Relaxed point defects in GeS2 (P42/nmc)

Each is one defect in a periodic cell, named by the atoms that it adds and removes. Nearby atoms may have rearranged, and its site needn't be the most stable one. Unless it was free, the lattice is the bulk crystal's, which may come from another functional.

One S vacancy (Ge16S31, charge -2), loosely relaxed in r2SCAN+rVV10:
47
Lattice="7.0736 7.0736 0 -7.0736 7.0736 0 0 0 10.9212" pbc="T T T"
S -1.815 5.26 0.106
S 1.852 5.274 0.083
S -5.236 8.896 0.052
S 5.24 8.887 0.081
Ge 0.016 8.841 1.2
Ge 0.021 12.409 1.205
Ge 0.015 1.906 1.556
Ge 0.032 5.194 1.591
S 0.012 10.624 2.525
S 3.369 3.535 2.747
S 0.031 7.265 2.699
S 0.028 13.997 2.693
S -3.347 3.535 2.758
S -3.511 7.068 2.825
S 3.56 7.077 2.826
Ge -3.512 5.282 4.172
Ge 3.491 5.283 4.162
Ge -3.581 8.861 4.163
Ge 3.562 8.863 4.173
S -1.696 8.795 5.348
S -1.675 1.684 5.434
S 1.65 1.677 5.421
S -1.676 5.391 5.435
S 1.647 5.392 5.418
S 1.68 8.783 5.371
S -1.7 12.429 5.351
S 1.679 12.437 5.368
Ge 1.748 3.535 6.647
Ge -1.844 10.61 6.624
Ge 1.777 10.61 6.633
Ge -1.816 3.537 6.661
S -0.033 3.533 8.013
S -0.04 10.606 7.954
S 3.494 3.534 8.05
S 3.499 10.609 8.063
S -7.057 7.065 8.315
S 0.014 7.07 8.326
S -3.503 7.072 8.365
S 3.562 7.067 8.361
Ge 1.773 7.036 9.745
Ge -5.3 7.116 9.738
Ge -1.735 7.028 9.767
Ge 5.337 7.113 9.753
S -5.204 5.206 10.883
S -1.861 8.936 10.916
S 1.855 8.964 10.863
S -1.85 12.286 10.915

One S vacancy (Ge16S31, charge -3, atomic moments summing to 0.6 μB), loosely relaxed in r2SCAN+rVV10:
47
Lattice="7.0736 7.0736 0 -7.0736 7.0736 0 0 0 10.9212" pbc="T T T"
S -5.235 8.89 0.049
S -1.799 5.263 0.094
S 1.851 5.279 0.085
S 5.256 8.885 0.063
Ge 0.016 8.843 1.201
Ge 0.019 12.411 1.205
Ge 0.017 1.909 1.556
Ge 0.032 5.195 1.598
S 0.003 10.627 2.526
S 0.015 7.268 2.695
S 0.013 14 2.686
S -3.349 3.533 2.782
S 3.336 3.535 2.765
S -3.531 7.064 2.845
S 3.541 7.082 2.846
Ge -3.5 5.28 4.145
Ge 3.469 5.285 4.126
Ge -3.602 8.86 4.127
Ge 3.573 8.864 4.148
S 5.349 5.356 5.357
S -1.721 8.793 5.354
S 1.697 8.783 5.386
S 1.697 12.437 5.384
S -1.68 1.684 5.459
S 1.657 1.672 5.451
S -1.682 5.39 5.46
S 1.653 5.397 5.45
Ge 1.748 3.535 6.647
Ge -1.843 10.61 6.61
Ge 1.776 10.61 6.627
Ge -1.81 3.536 6.667
S -0.026 3.532 8.034
S 3.5 3.533 8.049
S -0.041 10.605 7.959
S 3.497 10.608 8.067
S -7.045 7.057 8.303
S 0.025 7.076 8.316
S -3.495 7.069 8.358
S 3.566 7.066 8.352
Ge 1.779 7.036 9.74
Ge -5.293 7.115 9.731
Ge 5.348 7.114 9.735
Ge -1.723 7.027 9.754
S -5.202 5.211 10.887
S -1.851 8.935 10.902
S 1.861 8.958 10.869
S -1.841 12.29 10.901

One Ge vacancy (Ge15S32, charge -4), loosely relaxed in r2SCAN+rVV10:
47
Lattice="7.0736 7.0736 0 -7.0736 7.0736 0 0 0 10.9212" pbc="T T T"
S -5.244 5.382 0.035
S 5.29 5.354 0.03
S -1.837 5.326 0.119
S 1.88 5.34 0.119
Ge 0.004 8.985 1.05
Ge 0.021 5.433 1.41
Ge 0.017 12.705 1.358
S 0.019 10.692 2.44
S 0.012 7.376 2.569
S 0.03 3.853 2.745
S 0.011 0.065 2.815
S -3.576 10.513 2.804
S 3.591 10.521 2.799
S -3.511 6.982 2.892
S 3.507 6.982 2.874
Ge -3.529 5.185 4.225
Ge 3.516 5.184 4.218
Ge -3.573 8.781 4.223
Ge 3.557 8.781 4.207
S -1.693 8.718 5.422
S 1.672 8.719 5.409
S 5.404 8.699 5.442
S -1.64 12.357 5.363
S 1.667 12.38 5.431
S -1.739 5.319 5.547
S -5.425 8.698 5.459
S 1.741 5.315 5.573
Ge -1.82 3.439 6.734
Ge 1.783 10.548 6.681
Ge -1.842 10.565 6.673
Ge 1.773 3.429 6.759
S -0.031 10.518 8
S -0.041 3.373 8.1
S -3.539 10.398 8.143
S 3.485 10.442 8.127
S -3.49 6.879 8.305
S 3.534 6.886 8.3
S 0.017 7.016 8.323
S 0.012 14.011 8.25
Ge -1.783 7.07 9.702
Ge 1.816 7.077 9.695
Ge 5.34 7.243 9.718
Ge -5.317 7.256 9.699
S 1.83 2.057 10.629
S -1.824 2.005 10.716
S -1.927 9.004 10.82
S 1.903 9.033 10.779

One Ge vacancy (Ge15S32, charge -3, atomic moments summing to 0.6 μB), loosely relaxed in r2SCAN+rVV10:
47
Lattice="7.0736 7.0736 0 -7.0736 7.0736 0 0 0 10.9212" pbc="T T T"
S -5.232 5.336 0.089
S -1.834 5.307 0.063
S 1.876 5.312 0.057
S 5.281 5.339 0.081
Ge 0.013 8.98 1.098
Ge 0.022 5.37 1.37
Ge 0.02 12.657 1.428
S 0.004 7.308 2.535
S 0.008 10.653 2.508
S 0.018 3.753 2.66
S -3.56 10.537 2.795
S 3.572 10.535 2.793
S -3.515 7.008 2.865
S 3.505 7.011 2.862
S -0.002 14.105 2.941
Ge -3.557 5.21 4.199
Ge 3.534 5.213 4.198
Ge -3.576 8.799 4.203
Ge 3.549 8.798 4.205
S 1.645 1.651 5.438
S -1.72 8.715 5.441
S 5.408 8.726 5.425
S -1.644 12.354 5.379
S 1.628 12.362 5.394
S -1.743 5.357 5.488
S 1.728 5.36 5.506
S 1.696 8.706 5.45
Ge -1.819 3.481 6.678
Ge 1.757 3.481 6.69
Ge -1.838 10.563 6.68
Ge 1.78 10.562 6.679
S -0.039 3.436 8.034
S -0.032 10.517 8.008
S -3.577 10.542 8.108
S 3.511 10.556 8.106
S 0.04 13.973 8.226
S -3.545 7.027 8.347
S 0.034 7.031 8.296
S 3.613 7.032 8.336
Ge -1.76 7.069 9.685
Ge 1.825 7.074 9.68
Ge -5.364 7.169 9.738
Ge 5.426 7.166 9.726
S -1.419 1.909 10.837
S -1.858 9.005 10.779
S 1.87 9.021 10.757
S 1.398 1.89 10.869

One interstitial S atom (Ge16S33, charge -2), loosely relaxed in r2SCAN+rVV10:
49
Lattice="7.0736 7.0736 0 -7.0736 7.0736 0 0 0 10.9212" pbc="T T T"
S -5.157 5.363 0.005
S 1.901 5.304 0.1
S -1.837 5.37 0.077
S 5.34 5.577 0.246
Ge 0.027 8.979 1.047
Ge 0.021 5.502 1.31
S -5.846 8.299 1.291
Ge 0.184 12.648 1.438
Ge -0.929 1.863 1.905
S 0.056 7.353 2.544
S 0.023 10.641 2.465
S -0.094 3.967 2.78
S -3.583 10.546 2.815
S -3.404 6.946 2.915
S 3.561 6.979 2.918
S 3.511 10.534 2.866
S 0.15 13.821 3.247
Ge -3.53 8.776 4.19
Ge -3.567 5.196 4.294
Ge 3.54 5.191 4.256
Ge 3.525 8.773 4.259
S -1.636 1.649 5.41
S -5.383 8.681 5.418
S -1.631 8.714 5.366
S 1.583 12.292 5.43
S 1.708 5.332 5.519
S 1.709 8.643 5.522
S -1.709 12.364 5.529
S -1.759 5.317 5.585
Ge -1.784 3.427 6.738
Ge 1.798 3.442 6.667
Ge -1.773 10.488 6.691
Ge 1.824 10.515 6.744
S 0.038 3.384 8.042
S -3.528 10.446 8.073
S -0.008 10.465 8.061
S -3.42 6.883 8.181
S 3.567 10.398 8.172
S 0.007 13.961 8.192
S 3.631 6.88 8.346
S 0.089 6.974 8.282
Ge -5.245 7.085 9.493
Ge -1.718 7.095 9.624
Ge 1.855 7.066 9.684
Ge 5.418 7.26 9.706
S 1.864 2.029 10.407
S -1.748 2.202 10.492
S -1.864 9.013 10.758
S 1.917 9.007 10.771

One interstitial S atom (Ge16S33, charge -1, atomic moments summing to 0.6 μB), loosely relaxed in r2SCAN+rVV10:
49
Lattice="7.0736 7.0736 0 -7.0736 7.0736 0 0 0 10.9212" pbc="T T T"
S 5.245 5.265 0.038
S -5.186 5.431 0.038
S -1.851 5.249 0.076
S 1.872 5.253 0.145
Ge -0.016 8.892 1.079
S -5.302 8.7 1.206
Ge -0.017 5.428 1.343
Ge 0.016 12.476 1.282
Ge -0.423 1.779 1.87
S 0.012 10.599 2.469
S -0.028 7.273 2.582
S 3.516 3.596 2.888
S -0.14 3.923 2.883
S 3.471 7.056 2.934
S 3.491 10.624 2.888
S -3.542 7.008 2.957
S -0.159 13.851 2.962
Ge -3.514 8.861 4.225
Ge 3.503 8.853 4.249
Ge -3.513 5.261 4.346
Ge 3.581 5.301 4.328
S -1.664 1.687 5.395
S 1.674 1.683 5.402
S -1.601 8.768 5.353
S 1.672 8.717 5.494
S -1.676 5.366 5.585
S 1.721 5.412 5.572
S 1.701 12.392 5.584
S -1.648 12.482 5.582
Ge -1.772 3.473 6.72
Ge 1.794 3.5 6.679
Ge -1.749 10.557 6.669
Ge 1.805 10.523 6.773
S -3.501 10.456 8.048
S 0.018 3.398 8.055
S -0.012 10.454 8.08
S -0.043 13.926 8.103
S -3.418 6.83 8.167
S 3.571 10.431 8.152
S 0.067 6.936 8.307
S 3.574 6.928 8.347
Ge -5.297 7.023 9.399
Ge -1.743 7.003 9.647
Ge 1.814 7.018 9.721
Ge 5.397 7.062 9.67
S 1.815 2.041 10.186
S -1.654 1.873 10.801
S -1.894 8.921 10.776
S 1.878 8.957 10.814

One interstitial Ge atom (Ge17S32, charge +4), loosely relaxed in r2SCAN+rVV10:
49
Lattice="7.0736 7.0736 0 -7.0736 7.0736 0 0 0 10.9212" pbc="T T T"
S -5.151 5.23 0.08
S -1.91 5.309 0.133
S 5.226 5.293 0.052
Ge 0.042 5.372 1.245
Ge 0.198 8.878 1.341
Ge 0.009 12.444 1.255
Ge -0.127 1.805 1.352
Ge -3.506 8.737 1.359
S -0.096 3.608 2.63
S -0.141 10.659 2.621
S -6.94 7.125 2.681
S 0.097 7.12 2.673
S 3.434 10.47 2.691
S 3.614 7.064 2.829
S 3.263 3.275 2.875
S -3.277 7.103 2.957
Ge -3.638 5.013 4.169
Ge 3.514 8.819 4.229
Ge 3.57 5.518 4.37
Ge -3.573 8.754 4.504
S 1.595 5.189 5.213
S -1.767 5.359 5.296
S 1.603 12.394 5.341
S -1.663 1.706 5.39
S -1.6 12.39 5.35
S 1.668 8.684 5.476
S -1.63 8.781 5.523
S -5.428 8.607 5.666
Ge -1.848 3.538 6.631
Ge 1.73 3.506 6.723
Ge 1.746 10.566 6.666
Ge -1.814 10.629 6.752
S -0.086 3.655 8.009
S -3.579 3.598 8.052
S 3.479 3.67 8.101
S -0.015 10.706 8.06
S 0.051 0.089 8.295
S -3.486 7.133 8.26
S 3.587 7.148 8.322
S 0.047 7.156 8.281
Ge -5.262 6.905 9.589
Ge -1.719 6.928 9.588
Ge 1.814 7.084 9.688
Ge 5.345 7.103 9.694
S -1.812 1.92 10.882
S 1.829 1.853 10.865
S 1.856 5.217 10.899
S -1.754 8.946 10.869
S 1.884 8.992 10.857

One interstitial Ge atom (Ge17S32, charge +2), loosely relaxed in r2SCAN+rVV10:
49
Lattice="7.0736 7.0736 0 -7.0736 7.0736 0 0 0 10.9212" pbc="T T T"
S -1.829 5.438 0.041
S 5.301 5.415 0.032
S 1.939 5.497 0.082
S -5.018 5.716 0.102
Ge -0.127 2.111 1.048
Ge 0.021 9.101 1.149
Ge 0.049 5.648 1.228
Ge 0.075 12.724 1.207
Ge -4.001 8.215 1.267
S 0.234 0.429 2.501
S 0.015 3.801 2.494
S 0.037 10.9 2.497
S 0.028 7.421 2.612
S 3.599 6.871 2.933
S -3.489 10.191 2.91
S 3.532 10.287 2.947
S -3.304 6.736 3.197
Ge 3.513 5.069 4.232
Ge -3.543 4.883 4.422
Ge 3.54 8.582 4.397
Ge -3.484 8.573 4.508
S 1.589 5.151 5.322
S -1.679 12.266 5.376
S 1.608 12.211 5.476
S -1.677 5.15 5.562
S -5.402 8.543 5.617
S 1.685 8.517 5.639
S -1.579 8.623 5.609
S 5.415 8.559 5.602
Ge 1.737 3.422 6.717
Ge -1.811 3.341 6.819
Ge 1.739 10.425 6.794
Ge -1.789 10.522 6.752
S -0.004 3.485 8.129
S 3.495 3.591 8.097
S -0.047 10.591 8.139
S 7.023 7.038 8.153
S -3.484 7.129 8.166
S 0.058 7.077 8.219
S 3.486 10.58 8.189
S 3.544 7.101 8.276
Ge -5.333 7.238 9.409
Ge -1.717 7.146 9.552
Ge 1.783 7.245 9.649
Ge 5.308 7.194 9.621
S 1.645 2.223 10.464
S 1.794 9.206 10.744
S -1.985 2.009 10.805
S -1.887 9.076 10.76

One interstitial Ge atom (Ge17S32, charge +1, atomic moments summing to 0.6 μB), loosely relaxed in r2SCAN+rVV10:
49
Lattice="7.0736 7.0736 0 -7.0736 7.0736 0 0 0 10.9212" pbc="T T T"
S -1.885 5.413 0.076
S 1.893 5.404 0.088
S 5.202 5.389 0.068
Ge -0.078 1.995 1.105
Ge -3.744 8.208 1.131
Ge 0.009 5.555 1.248
Ge 0.037 9.03 1.189
Ge 0.032 12.612 1.186
S 0.25 0.283 2.511
S -0.021 3.719 2.526
S -0.044 10.821 2.529
S -0.007 7.332 2.632
S -3.619 10.039 2.635
S 3.609 6.996 2.954
S 3.496 10.433 2.956
S -3.348 6.753 3.188
Ge 3.597 5.145 4.229
Ge -3.522 8.646 4.378
Ge 3.549 8.7 4.364
Ge -3.544 4.978 4.473
S 1.645 5.28 5.391
S 5.411 5.417 5.549
S 5.449 8.681 5.53
S -1.605 8.783 5.484
S 1.619 12.293 5.547
S -1.666 5.242 5.599
S -5.384 8.638 5.581
S 1.697 8.606 5.609
Ge 1.772 3.505 6.699
Ge -1.77 10.628 6.729
Ge -1.764 3.408 6.816
Ge 1.763 10.476 6.81
S 0.035 3.489 8.129
S 3.524 3.563 8.101
S -0.029 10.57 8.139
S 6.984 7.047 8.16
S -3.518 7.113 8.233
S 0.05 7.051 8.22
S 3.53 10.572 8.194
S 3.52 7.084 8.298
Ge -5.385 7.141 9.482
Ge -1.714 7.103 9.568
Ge 5.29 7.158 9.646
Ge 1.762 7.173 9.673
S 1.659 2.142 10.506
S -1.772 9.093 10.69
S -1.94 1.97 10.844
S 1.835 9.097 10.814
S -5.186 5.418 10.875

S in place of one Ge atom (Ge15S33, charge +2), relaxed in r2SCAN+rVV10:
48
Lattice="7.0736 7.0736 0 -7.0736 7.0736 0 0 0 10.9212" pbc="T T T"
S -5.148 5.226 0.107
S 5.189 5.228 0.109
S -1.841 8.913 0.082
S 1.888 8.919 0.089
S -1.718 1.81 0.154
S 1.753 1.826 0.173
S 0.014 1.696 1.248
Ge 0.021 5.315 1.163
Ge 0.019 12.324 1.239
Ge 0.02 8.794 1.314
S -0.018 3.327 2.515
S -0.008 0.154 2.612
S -0.01 6.976 2.672
S -0.019 10.613 2.67
S -3.561 7.081 2.849
S -3.57 10.574 2.799
S 3.523 10.568 2.783
S 3.539 7.074 2.854
Ge -3.557 5.269 4.166
Ge 3.506 5.273 4.182
Ge -3.556 8.841 4.24
Ge 3.518 8.843 4.232
S -1.634 5.346 5.288
S 1.598 5.352 5.326
S 5.383 5.403 5.371
S -1.678 8.758 5.441
S 1.644 12.468 5.361
S -5.389 8.729 5.505
S 1.672 8.736 5.477
S 5.381 8.75 5.457
Ge -1.807 3.566 6.622
Ge 1.752 3.565 6.641
Ge -1.804 10.637 6.627
Ge 1.75 10.637 6.628
S -0.039 3.588 7.994
S -3.565 3.674 8.024
S 3.51 3.671 8.036
S -0.032 10.66 7.992
S -7.016 7.118 8.335
S 0.054 7.114 8.312
S -3.509 7.229 8.42
S 3.61 7.233 8.42
Ge -5.285 7.001 9.72
Ge 5.384 6.99 9.711
Ge -1.682 7.096 9.736
Ge 1.777 7.1 9.741
S -1.855 5.194 10.909
S 1.895 5.185 10.901

Ge in place of one S atom (Ge17S31, charge -2), relaxed in r2SCAN+rVV10:
48
Lattice="7.0736 7.0736 0 -7.0736 7.0736 0 0 0 10.9212" pbc="T T T"
S -1.874 8.884 0.002
S 1.915 5.3 0.064
S -1.77 5.239 0.159
Ge 0.03 12.366 1.104
Ge -0.006 1.754 1.249
Ge 0.007 8.84 1.193
Ge 0.122 5.332 1.431
S -0.066 10.637 2.496
S -0.008 14.028 2.532
S 2.603 3.202 2.566
S 0.035 7.214 2.674
S -3.364 3.63 2.857
S -3.571 7.037 2.907
S 3.565 7.23 2.879
Ge 0.28 3.45 3.115
Ge 4 5.222 4.031
Ge -3.864 8.859 4.157
Ge 3.523 8.913 4.218
Ge -3.502 5.324 4.298
S -1.844 9.172 5.101
S 1.873 5.324 5.35
S 1.643 8.795 5.418
S 1.646 12.427 5.425
S -1.715 1.775 5.489
S -1.663 5.489 5.552
S -5.449 8.642 5.682
S 5.43 5.742 5.889
Ge -1.792 3.6 6.738
Ge 1.785 3.595 6.664
Ge 1.731 10.599 6.691
Ge -1.84 10.804 6.681
S -0.055 10.455 8.023
S -0.004 3.517 8.068
S -3.569 10.541 8.106
S 3.486 10.602 8.098
S 0.041 14.017 8.196
S -3.445 7 8.322
S 0.028 7.011 8.332
S 3.521 7.042 8.269
Ge -5.296 7.036 9.618
Ge 5.342 7.029 9.589
Ge -1.721 7.002 9.745
Ge 1.805 7.077 9.703
S 5.26 8.86 10.796
S 1.897 12.234 10.828
S -1.851 12.26 10.835
S -5.205 8.812 10.869
S 1.866 8.959 10.89

Ge in place of one S atom (Ge17S31, charge -1, atomic moments summing to 0.7 μB), loosely relaxed in r2SCAN+rVV10:
48
Lattice="7.0736 7.0736 0 -7.0736 7.0736 0 0 0 10.9212" pbc="T T T"
S 1.946 5.304 0.069
S -1.761 5.239 0.167
Ge 0.04 12.388 1.117
Ge 0.07 1.76 1.247
Ge 0.018 8.869 1.182
Ge 0.138 5.367 1.419
S -0.076 10.658 2.504
S 0.019 14.055 2.548
S 2.733 3.335 2.663
S 0.037 7.245 2.67
S -3.323 3.573 2.806
S -3.547 7.032 2.875
S 3.562 7.132 2.875
Ge 0.3 3.484 3.11
Ge -3.502 5.286 4.249
Ge 3.612 5.292 4.209
Ge -3.797 8.823 4.173
Ge 3.545 8.884 4.204
S -1.794 9.029 5.137
S 1.648 8.791 5.367
S 1.648 12.416 5.373
S -1.704 1.725 5.486
S 1.676 5.398 5.482
S -1.684 5.463 5.536
S -5.467 8.663 5.624
S 5.369 5.592 5.682
Ge -1.861 10.696 6.647
Ge -1.833 3.571 6.719
Ge 1.73 3.556 6.71
Ge 1.73 10.596 6.651
S -0.067 10.486 7.981
S -0.058 3.506 8.08
S -3.584 10.554 8.092
S 3.454 10.597 8.085
S 0.056 14.058 8.211
S -3.411 6.992 8.33
S 0.055 7.016 8.328
S 3.572 7.07 8.314
Ge -5.263 7.037 9.62
Ge 5.382 7.068 9.64
Ge 1.819 7.09 9.715
Ge -1.685 7.007 9.757
S -5.162 5.179 10.842
S -5.171 8.859 10.829
S -1.83 12.274 10.84
S -1.792 1.828 10.858
S -1.857 8.905 10.906
S 1.884 8.984 10.886
